Relaxed structures from a DFT study of the reaction Hf(NMe2)4 → Hf(NMe2)3* + NMe2* (dissociative adsorption) on Ru(0001), with a quarter layer of O in hcp hollows (2×2)

They can include metastable forms and reference structures, such as a clean host or a free molecule. Learned potentials proposed many of the starting structures, and made any amorphous part.

A slab (C8H24HfN4O4Ru64), relaxed in r2SCAN+rVV10 with the first 32 atoms held:
105
Lattice="10.788 0 0 -5.394 9.3427 0 0 0 25" pbc="T T F"
Ru 0 1.557 6
Ru 2.697 1.557 6
Ru 5.394 1.557 6
Ru 8.091 1.557 6
Ru -1.348 3.893 6
Ru 1.349 3.893 6
Ru 4.046 3.893 6
Ru 6.743 3.893 6
Ru -2.697 6.229 6
Ru 0 6.229 6
Ru 2.697 6.229 6
Ru 5.394 6.229 6
Ru -4.045 8.564 6
Ru -1.348 8.564 6
Ru 1.349 8.564 6
Ru 4.046 8.564 6
Ru 1.349 0.779 8.126
Ru 4.045 0.779 8.126
Ru 6.743 0.779 8.126
Ru 9.44 0.779 8.126
Ru 0 3.114 8.126
Ru 2.697 3.114 8.126
Ru 5.394 3.114 8.126
Ru 8.091 3.114 8.126
Ru -1.348 5.45 8.126
Ru 1.349 5.45 8.126
Ru 4.046 5.45 8.126
Ru 6.743 5.45 8.126
Ru -2.697 7.786 8.126
Ru 0 7.786 8.126
Ru 2.697 7.786 8.126
Ru 5.394 7.786 8.126
Ru -0.004 1.562 10.211
Ru 5.389 1.561 10.217
Ru -2.703 6.236 10.224
Ru 2.692 6.22 10.2
Ru 2.695 1.53 10.277
Ru 8.083 1.535 10.271
Ru -1.328 3.908 10.271
Ru 1.326 3.899 10.259
Ru 4.064 3.901 10.264
Ru 6.716 3.908 10.273
Ru -0.004 6.225 10.27
Ru 5.392 6.227 10.274
Ru -4.043 8.567 10.299
Ru -1.356 8.568 10.299
Ru 1.344 8.584 10.265
Ru 4.045 8.581 10.26
Ru 9.362 0.754 12.341
Ru 2.694 3.12 12.27
Ru 8.087 3.119 12.275
Ru 0.002 3.226 12.347
Ru -1.277 5.399 12.348
Ru 1.293 5.406 12.335
Ru 4.094 5.405 12.343
Ru 2.692 7.85 12.268
Ru 1.432 0.743 12.363
Ru 3.965 0.748 12.365
Ru 6.823 0.748 12.365
Ru 5.387 3.225 12.356
Ru 6.66 5.402 12.351
Ru 0.043 7.763 12.427
Ru 5.331 7.782 12.434
Ru -2.702 7.884 12.372
O 0.001 1.604 13.47
O 5.409 1.601 13.484
O -2.704 6.232 13.474
O 2.685 6.272 13.614
N 0.324 7.592 14.656
N 4.937 7.669 14.654
H 0.47 5.461 14.777
H 4.865 5.535 14.787
H 9.038 1.692 14.889
H -1.158 6.104 15.047
H 6.478 6.239 15.019
H -1.583 8.457 15.033
H 5.171 0.253 15.115
H -0.026 0.355 15.142
Hf 2.611 7.854 15.107
C -0.092 6.289 15.214
C 5.41 6.385 15.208
H -4.043 8.6 15.294
C -0.534 8.578 15.336
C 5.658 8.694 15.431
H 2.451 4.772 15.487
H 7.581 2.38 15.625
C 8.411 1.67 15.778
N 7.916 0.337 16.049
H 0.087 6.281 16.298
H 5.258 6.37 16.294
H -0.501 8.422 16.422
C 2.638 5.074 16.519
H 5.447 8.562 16.502
H 9.012 2.047 16.62
N 2.735 6.518 16.642
H 3.572 4.592 16.842
H 1.829 4.67 17.145
H 6.269 1.082 17.152
C 7.112 0.386 17.263
H 1.307 8.75 17.521
C 3.123 6.866 17.997
H 7.714 0.728 18.119
H 3.333 7.931 18.094
H 4.032 6.322 18.292
H 2.342 6.601 18.726

A slab (C8H24HfN4O4Ru64), relaxed in r2SCAN+rVV10 with the first 32 atoms held:
105
Lattice="10.788 0 0 -5.394 9.3427 0 0 0 25" pbc="T T F"
Ru 0 1.557 6
Ru 2.697 1.557 6
Ru 5.394 1.557 6
Ru 8.091 1.557 6
Ru -1.348 3.893 6
Ru 1.349 3.893 6
Ru 4.046 3.893 6
Ru 6.743 3.893 6
Ru -2.697 6.229 6
Ru 0 6.229 6
Ru 2.697 6.229 6
Ru 5.394 6.229 6
Ru -4.045 8.564 6
Ru -1.348 8.564 6
Ru 1.349 8.564 6
Ru 4.046 8.564 6
Ru 1.349 0.779 8.126
Ru 4.045 0.779 8.126
Ru 6.743 0.779 8.126
Ru 9.44 0.779 8.126
Ru 0 3.114 8.126
Ru 2.697 3.114 8.126
Ru 5.394 3.114 8.126
Ru 8.091 3.114 8.126
Ru -1.348 5.45 8.126
Ru 1.349 5.45 8.126
Ru 4.046 5.45 8.126
Ru 6.743 5.45 8.126
Ru -2.697 7.786 8.126
Ru 0 7.786 8.126
Ru 2.697 7.786 8.126
Ru 5.394 7.786 8.126
Ru 0.003 1.553 10.223
Ru 5.385 1.56 10.216
Ru -1.323 3.896 10.242
Ru -2.709 6.241 10.228
Ru -0.001 6.211 10.248
Ru 2.697 6.236 10.209
Ru 2.685 1.525 10.258
Ru 8.089 1.527 10.274
Ru 1.321 3.907 10.257
Ru 4.065 3.91 10.266
Ru 6.711 3.905 10.251
Ru 5.396 6.223 10.298
Ru -4.034 8.551 10.315
Ru -1.385 8.575 10.267
Ru 1.372 8.582 10.279
Ru 4.046 8.569 10.31
Ru 3.985 0.786 12.321
Ru 2.687 3.122 12.254
Ru 8.078 3.127 12.274
Ru 0.004 3.219 12.342
Ru -1.264 5.392 12.296
Ru 1.246 5.402 12.329
Ru 6.649 5.383 12.344
Ru 0.001 7.791 12.273
Ru 6.821 0.738 12.361
Ru 9.364 0.748 12.367
Ru 1.423 0.766 12.353
Ru 5.381 3.213 12.359
Ru 4.099 5.391 12.353
Ru 2.682 7.893 12.354
Ru 5.372 7.761 12.484
Ru -2.646 7.932 12.575
O 2.628 6.223 13.448
O 0.008 1.611 13.492
O 5.411 1.575 13.512
O -2.658 6.075 13.558
H 7.812 3.179 14.223
H -0.064 8.393 14.51
N -2.19 8.239 14.741
H -0.688 6.735 14.8
N 5.152 7.657 14.848
H -1.692 4.272 14.882
H 3.721 0.952 14.95
H 4.548 5.612 15.044
C -0.831 7.789 15.049
H 3.7 9.186 15.016
H 2.003 0.592 15.144
H -0.038 0.396 15.236
C 8.164 3.784 15.161
Hf -3.729 6.762 15.243
C 3.01 0.218 15.345
H 3.277 6.772 15.369
C 4.679 8.915 15.437
C 4.345 6.592 15.488
N 7.169 4.67 15.629
H 5.472 3.396 15.704
H 8.382 2.969 15.865
H -0.613 7.921 16.118
H 3.164 0.153 16.428
C 6.142 3.959 16.373
H 4.551 8.8 16.52
H 4.568 6.566 16.565
H 5.54 4.65 16.964
H 6.591 3.238 17.069
N -3.506 7.083 17.276
H -4.329 9.034 17.327
H -2.525 5.275 17.716
C -3.913 8.278 17.991
C -2.837 6.193 18.21
H -3.067 8.739 18.525
H -1.947 6.671 18.649
H 6.112 8.045 18.751
H 7.29 5.928 19.049

A slab (C8H24HfN4O4Ru64), relaxed in r2SCAN+rVV10 with the first 32 atoms held:
105
Lattice="10.788 0 0 -5.394 9.3427 0 0 0 25" pbc="T T F"
Ru 0 1.557 6
Ru 2.697 1.557 6
Ru 5.394 1.557 6
Ru 8.091 1.557 6
Ru -1.348 3.893 6
Ru 1.348 3.893 6
Ru 4.045 3.893 6
Ru 6.743 3.893 6
Ru -2.697 6.228 6
Ru 0 6.228 6
Ru 2.697 6.228 6
Ru 5.394 6.228 6
Ru -4.045 8.564 6
Ru -1.348 8.564 6
Ru 1.348 8.564 6
Ru 4.045 8.564 6
Ru 1.348 0.779 8.126
Ru 4.045 0.779 8.126
Ru 6.743 0.779 8.126
Ru 9.44 0.779 8.126
Ru 0 3.114 8.126
Ru 2.697 3.114 8.126
Ru 5.394 3.114 8.126
Ru 8.091 3.114 8.126
Ru -1.348 5.45 8.126
Ru 1.348 5.45 8.126
Ru 4.045 5.45 8.126
Ru 6.743 5.45 8.126
Ru -2.697 7.786 8.126
Ru 0 7.786 8.126
Ru 2.697 7.786 8.126
Ru 5.394 7.786 8.126
Ru -0.007 1.553 10.209
Ru 5.387 1.564 10.216
Ru -1.334 3.903 10.249
Ru -2.714 6.233 10.228
Ru 0.01 6.205 10.242
Ru 2.702 6.228 10.222
Ru 2.692 1.532 10.266
Ru 8.087 1.528 10.28
Ru 1.322 3.909 10.257
Ru 4.067 3.92 10.259
Ru 6.715 3.919 10.267
Ru 5.411 6.226 10.314
Ru -4.04 8.566 10.298
Ru -1.374 8.586 10.251
Ru 1.373 8.582 10.274
Ru 4.041 8.562 10.31
Ru 2.686 3.119 12.254
Ru 8.087 3.112 12.274
Ru -0.01 3.226 12.33
Ru 5.357 3.163 12.321
Ru -1.257 5.406 12.296
Ru 1.259 5.393 12.343
Ru -0.017 7.79 12.274
Ru -2.686 7.9 12.342
Ru 3.953 0.74 12.359
Ru 6.816 0.732 12.361
Ru 9.338 0.738 12.355
Ru 1.425 0.761 12.353
Ru 4.093 5.392 12.352
Ru 2.685 7.866 12.366
Ru 5.405 7.816 12.482
Ru 6.64 5.333 12.575
O -0.031 1.618 13.449
O 5.385 1.534 13.512
O 2.654 6.195 13.492
O -2.547 6.273 13.558
H -0.198 7.994 14.222
H 7.531 2.867 14.506
N 6.601 4.785 14.741
H -2.134 4.236 14.801
H 5.078 3.308 14.944
H -0.505 6.338 14.884
N 5.383 8.061 14.854
C 7.67 3.833 15.047
H 3.333 8.552 15.022
H 1.453 0.269 15.05
H 4.531 4.975 15.141
H 3.683 6.841 15.239
Hf -3.677 6.857 15.244
C -0.547 7.39 15.161
C 5.358 4.29 15.342
H -0.189 0.784 15.374
C 4.058 7.839 15.442
C -4.891 9.294 15.493
N -1.811 7.81 15.628
H 3.845 0.574 15.7
H 0.268 7.609 15.865
H 7.662 3.575 16.116
H 5.49 4.187 16.425
C -1.707 9.056 16.37
H 4.092 8.006 16.526
H -4.756 9.115 16.571
H -2.607 9.237 16.957
H -0.861 9.026 17.069
H 4.851 6.23 17.324
N 6.951 6.502 17.276
H -1.782 6.566 17.715
C 5.713 6.249 17.99
C -2.732 6.375 18.21
H 5.739 5.285 18.521
H -2.697 5.367 18.652
H 5.528 7.023 18.752
H -2.836 7.083 19.047

A slab (C8H24HfN4O4Ru64), relaxed in r2SCAN+rVV10 with the first 32 atoms held:
105
Lattice="10.788 0 0 -5.394 9.3427 0 0 0 25" pbc="T T F"
Ru 0 1.557 6
Ru 2.697 1.557 6
Ru 5.394 1.557 6
Ru 8.091 1.557 6
Ru -1.348 3.893 6
Ru 1.349 3.893 6
Ru 4.046 3.893 6
Ru 6.743 3.893 6
Ru -2.697 6.229 6
Ru 0 6.229 6
Ru 2.697 6.229 6
Ru 5.394 6.229 6
Ru -4.045 8.564 6
Ru -1.348 8.564 6
Ru 1.349 8.564 6
Ru 4.046 8.564 6
Ru 1.349 0.779 8.126
Ru 4.045 0.779 8.126
Ru 6.743 0.779 8.126
Ru 9.44 0.779 8.126
Ru 0 3.114 8.126
Ru 2.697 3.114 8.126
Ru 5.394 3.114 8.126
Ru 8.091 3.114 8.126
Ru -1.348 5.45 8.126
Ru 1.349 5.45 8.126
Ru 4.046 5.45 8.126
Ru 6.743 5.45 8.126
Ru -2.697 7.786 8.126
Ru 0 7.786 8.126
Ru 2.697 7.786 8.126
Ru 5.394 7.786 8.126
Ru -0.006 1.563 10.224
Ru 5.393 1.57 10.223
Ru -2.72 6.235 10.206
Ru 0.005 6.204 10.242
Ru 2.695 6.226 10.219
Ru 2.71 1.541 10.257
Ru 8.096 1.548 10.282
Ru -1.337 3.892 10.268
Ru 1.324 3.912 10.266
Ru 4.066 3.91 10.275
Ru 6.729 3.903 10.285
Ru 5.388 6.204 10.265
Ru -4.022 8.557 10.258
Ru -1.397 8.582 10.253
Ru 1.371 8.581 10.27
Ru 4.018 8.575 10.272
Ru 6.823 0.726 12.342
Ru 1.366 0.767 12.293
Ru 2.687 3.125 12.272
Ru -1.307 5.444 12.285
Ru -0.005 7.772 12.252
Ru 5.4 7.776 12.271
Ru 3.961 0.724 12.41
Ru 9.357 0.713 12.356
Ru 8.074 3.101 12.44
Ru 0.002 3.201 12.358
Ru 5.381 3.213 12.359
Ru 1.267 5.401 12.364
Ru 4.129 5.405 12.369
Ru 6.692 5.432 12.363
Ru 2.698 7.871 12.361
Ru -2.711 7.883 12.529
O -0.014 1.555 13.502
O 5.432 1.571 13.479
O 2.696 6.22 13.502
O -2.653 6.14 13.709
N -1.938 9.005 14.139
H -0.141 7.769 14.25
H 1.718 0.741 14.695
N 7.964 3.046 14.786
Hf -1.583 4.769 14.922
C -0.827 8.405 14.864
H 6.263 4.324 14.965
C 2.638 0.36 15.136
H 9.389 1.501 15.099
H 1.977 3.521 15.103
H 7.703 0.989 15.228
H 5.933 2.61 15.232
H -0.198 9.176 15.323
C 8.404 1.806 15.442
C 6.664 3.404 15.397
H 3.204 1.205 15.547
H 0.558 2.53 15.452
H 6.828 6.802 15.564
H -1.215 7.725 15.635
H 1.858 5.994 15.737
C 1.109 3.41 15.784
N 0.273 4.588 15.78
H -3.019 9.022 15.952
C 0.991 5.715 16.352
H 0.34 6.586 16.448
H 8.431 1.95 16.532
H 6.789 3.55 16.477
N -2.44 5.717 16.542
C -3.673 6.477 16.566
H 1.505 3.214 16.792
H 6.282 5.888 16.982
H -3.576 7.367 17.207
H 1.356 5.469 17.36
H -1.125 4.812 17.916
C -2.037 5.409 17.904
H 7.967 4.85 18.438
H -1.856 6.327 18.485

A slab (C8H24HfN4O4Ru64), relaxed in r2SCAN+rVV10 with the first 32 atoms held:
105
Lattice="10.788 0 0 -5.394 9.3427 0 0 0 25" pbc="T T F"
Ru 0 1.557 6
Ru 2.697 1.557 6
Ru 5.394 1.557 6
Ru 8.091 1.557 6
Ru -1.348 3.893 6
Ru 1.349 3.893 6
Ru 4.046 3.893 6
Ru 6.743 3.893 6
Ru -2.697 6.229 6
Ru 0 6.229 6
Ru 2.697 6.229 6
Ru 5.394 6.229 6
Ru -4.045 8.564 6
Ru -1.348 8.564 6
Ru 1.349 8.564 6
Ru 4.046 8.564 6
Ru 1.349 0.779 8.126
Ru 4.045 0.779 8.126
Ru 6.743 0.779 8.126
Ru 9.44 0.779 8.126
Ru 0 3.114 8.126
Ru 2.697 3.114 8.126
Ru 5.394 3.114 8.126
Ru 8.091 3.114 8.126
Ru -1.348 5.45 8.126
Ru 1.349 5.45 8.126
Ru 4.046 5.45 8.126
Ru 6.743 5.45 8.126
Ru -2.697 7.786 8.126
Ru 0 7.786 8.126
Ru 2.697 7.786 8.126
Ru 5.394 7.786 8.126
Ru -0.005 1.563 10.224
Ru 5.393 1.57 10.223
Ru -2.72 6.235 10.206
Ru 0.004 6.204 10.242
Ru 2.695 6.226 10.219
Ru 2.71 1.541 10.257
Ru 8.096 1.549 10.282
Ru -1.337 3.892 10.268
Ru 1.324 3.912 10.266
Ru 4.066 3.91 10.275
Ru 6.729 3.903 10.285
Ru 5.388 6.204 10.265
Ru -4.022 8.557 10.257
Ru -1.397 8.582 10.254
Ru 1.372 8.581 10.27
Ru 4.018 8.575 10.272
Ru 6.824 0.726 12.342
Ru 1.367 0.766 12.294
Ru 2.687 3.126 12.272
Ru -1.306 5.443 12.287
Ru -0.005 7.773 12.252
Ru 5.4 7.776 12.27
Ru 3.961 0.724 12.41
Ru 9.357 0.713 12.357
Ru 8.073 3.103 12.441
Ru 0.003 3.2 12.357
Ru 5.382 3.213 12.359
Ru 1.267 5.401 12.364
Ru 4.129 5.405 12.368
Ru 6.691 5.432 12.362
Ru 2.698 7.871 12.361
Ru -2.711 7.883 12.529
O -0.014 1.555 13.502
O 5.433 1.57 13.478
O 2.697 6.22 13.502
O -2.653 6.14 13.708
N -1.938 9.005 14.14
H -0.151 7.757 14.251
H 1.726 0.755 14.694
N 7.959 3.044 14.788
Hf -1.591 4.77 14.927
C -0.827 8.404 14.864
H 6.261 4.326 14.968
C 2.639 0.36 15.137
H 9.379 1.493 15.098
H 1.959 3.508 15.107
H 7.691 0.987 15.227
H 5.926 2.612 15.229
H -0.191 9.175 15.313
C 8.395 1.801 15.442
C 6.658 3.403 15.398
H 0.531 2.529 15.458
H 3.212 1.197 15.557
H 6.807 6.789 15.554
H -1.216 7.732 15.642
H 1.862 5.981 15.732
C 1.089 3.405 15.789
N 0.264 4.59 15.784
H -3.029 9.02 15.947
C 0.995 5.712 16.35
H 0.353 6.59 16.446
H 8.424 1.942 16.533
H 6.781 3.546 16.478
N -2.452 5.724 16.541
C -3.691 6.475 16.559
H 1.485 3.206 16.797
H 6.269 5.885 16.982
H -3.599 7.371 17.192
H 1.361 5.465 17.358
H -1.124 4.849 17.923
C -2.043 5.436 17.906
H 7.968 4.872 18.448
H -1.872 6.363 18.475

A slab (C8H24HfN4O4Ru64), relaxed in r2SCAN+rVV10 with the first 32 atoms held:
105
Lattice="10.788 0 0 -5.394 9.3427 0 0 0 25" pbc="T T F"
Ru 0 1.557 6
Ru 2.697 1.557 6
Ru 5.394 1.557 6
Ru 8.091 1.557 6
Ru -1.348 3.893 6
Ru 1.349 3.893 6
Ru 4.046 3.893 6
Ru 6.743 3.893 6
Ru -2.697 6.229 6
Ru 0 6.229 6
Ru 2.697 6.229 6
Ru 5.394 6.229 6
Ru -4.045 8.564 6
Ru -1.348 8.564 6
Ru 1.349 8.564 6
Ru 4.046 8.564 6
Ru 1.349 0.779 8.126
Ru 4.045 0.779 8.126
Ru 6.743 0.779 8.126
Ru 9.44 0.779 8.126
Ru 0 3.114 8.126
Ru 2.697 3.114 8.126
Ru 5.394 3.114 8.126
Ru 8.091 3.114 8.126
Ru -1.348 5.45 8.126
Ru 1.349 5.45 8.126
Ru 4.046 5.45 8.126
Ru 6.743 5.45 8.126
Ru -2.697 7.786 8.126
Ru 0 7.786 8.126
Ru 2.697 7.786 8.126
Ru 5.394 7.786 8.126
Ru -0.009 1.571 10.224
Ru 5.39 1.563 10.223
Ru -2.681 6.235 10.205
Ru 2.691 6.226 10.219
Ru 5.384 6.204 10.242
Ru 2.678 1.54 10.257
Ru 8.081 1.549 10.282
Ru -1.341 3.902 10.286
Ru 1.323 3.907 10.276
Ru 4.066 3.914 10.266
Ru 6.725 3.892 10.269
Ru 0 6.205 10.267
Ru -4.001 8.583 10.252
Ru -1.376 8.556 10.259
Ru 1.371 8.575 10.273
Ru 4.018 8.58 10.269
Ru 9.353 0.725 12.342
Ru 4.021 0.766 12.294
Ru 2.702 3.125 12.272
Ru 6.694 5.442 12.286
Ru -0.013 7.777 12.272
Ru 5.393 7.773 12.252
Ru 1.428 0.723 12.409
Ru 6.819 0.713 12.356
Ru 8.1 3.103 12.439
Ru 0.007 3.214 12.361
Ru 5.386 3.199 12.357
Ru -1.303 5.433 12.362
Ru 1.26 5.404 12.368
Ru 4.122 5.401 12.364
Ru 2.691 7.871 12.361
Ru -2.685 7.883 12.532
O -0.045 1.569 13.478
O 5.401 1.553 13.503
O 2.69 6.22 13.501
O -2.751 6.139 13.709
N -3.462 9.005 14.14
H 5.542 7.751 14.247
H 3.66 0.755 14.698
N 8.216 3.045 14.787
Hf 6.977 4.77 14.927
C -4.573 8.401 14.861
H -0.874 4.327 14.968
C 2.746 0.362 15.139
H 6.796 1.495 15.097
H 3.423 3.514 15.107
H 8.483 0.987 15.228
H -0.539 2.613 15.228
H -5.214 9.171 15.308
C 7.78 1.803 15.441
C -1.271 3.404 15.398
H 4.85 2.533 15.454
H 2.172 1.199 15.556
H -1.423 6.791 15.557
H -4.186 7.731 15.641
H 3.526 5.989 15.737
C 4.293 3.408 15.787
N 5.12 4.593 15.784
H -2.377 9.023 15.951
C 4.393 5.715 16.354
H 7.75 1.944 16.532
H -1.394 3.546 16.478
N -2.951 5.722 16.542
H 5.037 6.59 16.453
C -1.713 6.475 16.561
H 3.899 3.209 16.796
H -0.884 5.885 16.983
H -1.806 7.369 17.196
H 4.027 5.465 17.361
H 6.511 4.842 17.923
C 7.429 5.43 17.907
H -2.581 4.868 18.448
H -3.532 6.356 18.478

A slab (C8H24HfN4O4Ru64), relaxed in r2SCAN+rVV10 with the first 32 atoms held:
105
Lattice="10.788 0 0 -5.394 9.3427 0 0 0 25" pbc="T T F"
Ru 0 1.557 6
Ru 2.697 1.557 6
Ru 5.394 1.557 6
Ru 8.091 1.557 6
Ru -1.348 3.893 6
Ru 1.348 3.893 6
Ru 4.045 3.893 6
Ru 6.743 3.893 6
Ru -2.697 6.228 6
Ru 0 6.228 6
Ru 2.697 6.228 6
Ru 5.394 6.228 6
Ru -4.045 8.564 6
Ru -1.348 8.564 6
Ru 1.348 8.564 6
Ru 4.045 8.564 6
Ru 1.348 0.779 8.126
Ru 4.045 0.779 8.126
Ru 6.743 0.779 8.126
Ru 9.44 0.779 8.126
Ru 0 3.114 8.126
Ru 2.697 3.114 8.126
Ru 5.394 3.114 8.126
Ru 8.091 3.114 8.126
Ru -1.348 5.45 8.126
Ru 1.348 5.45 8.126
Ru 4.045 5.45 8.126
Ru 6.743 5.45 8.126
Ru -2.697 7.786 8.126
Ru 0 7.786 8.126
Ru 2.697 7.786 8.126
Ru 5.394 7.786 8.126
Ru -0.006 1.564 10.225
Ru 5.393 1.57 10.223
Ru -2.72 6.235 10.206
Ru 0.004 6.204 10.242
Ru 2.695 6.227 10.219
Ru 2.71 1.541 10.257
Ru 8.096 1.548 10.282
Ru -1.337 3.893 10.269
Ru 1.324 3.912 10.266
Ru 4.066 3.91 10.275
Ru 6.729 3.903 10.285
Ru 5.388 6.204 10.265
Ru -4.022 8.557 10.257
Ru -1.397 8.582 10.253
Ru 1.371 8.581 10.27
Ru 4.018 8.576 10.272
Ru 6.823 0.726 12.342
Ru 1.367 0.767 12.293
Ru 2.688 3.126 12.271
Ru -1.306 5.444 12.287
Ru -0.004 7.773 12.252
Ru 5.4 7.776 12.27
Ru 3.961 0.724 12.409
Ru 9.357 0.713 12.357
Ru 8.074 3.102 12.44
Ru 0.003 3.203 12.359
Ru 5.382 3.215 12.36
Ru 1.267 5.402 12.364
Ru 4.128 5.405 12.369
Ru 6.691 5.432 12.362
Ru 2.698 7.872 12.361
Ru -2.712 7.885 12.527
O -0.013 1.557 13.501
O 5.432 1.572 13.478
O 2.696 6.221 13.503
O -2.656 6.143 13.706
N -1.939 9.006 14.139
H -0.16 7.749 14.252
H 1.726 0.759 14.692
N 7.965 3.046 14.792
Hf -1.597 4.78 14.932
C -0.829 8.404 14.864
H 6.25 4.306 14.966
C 2.636 0.36 15.136
H 9.402 1.513 15.106
H 1.969 3.556 15.131
H 7.722 0.984 15.227
H 5.939 2.589 15.238
H -0.187 9.174 15.306
C 8.413 1.808 15.446
H 0.544 2.559 15.437
C 6.66 3.391 15.402
H 6.781 6.774 15.54
H 3.21 1.193 15.562
H -1.219 7.74 15.647
H 1.826 6.032 15.741
C 1.089 3.432 15.794
N 0.254 4.611 15.798
H -3.036 9.017 15.942
C 0.974 5.737 16.369
H 8.435 1.949 16.537
H 6.783 3.542 16.481
N -2.471 5.732 16.54
C -3.717 6.471 16.548
H 0.318 6.599 16.493
H 1.468 3.217 16.806
H 6.247 5.874 16.972
H -3.638 7.372 17.174
H 1.363 5.479 17.366
H -1.139 4.882 17.934
C -2.066 5.456 17.909
H 7.95 4.885 18.449
H -1.912 6.388 18.474
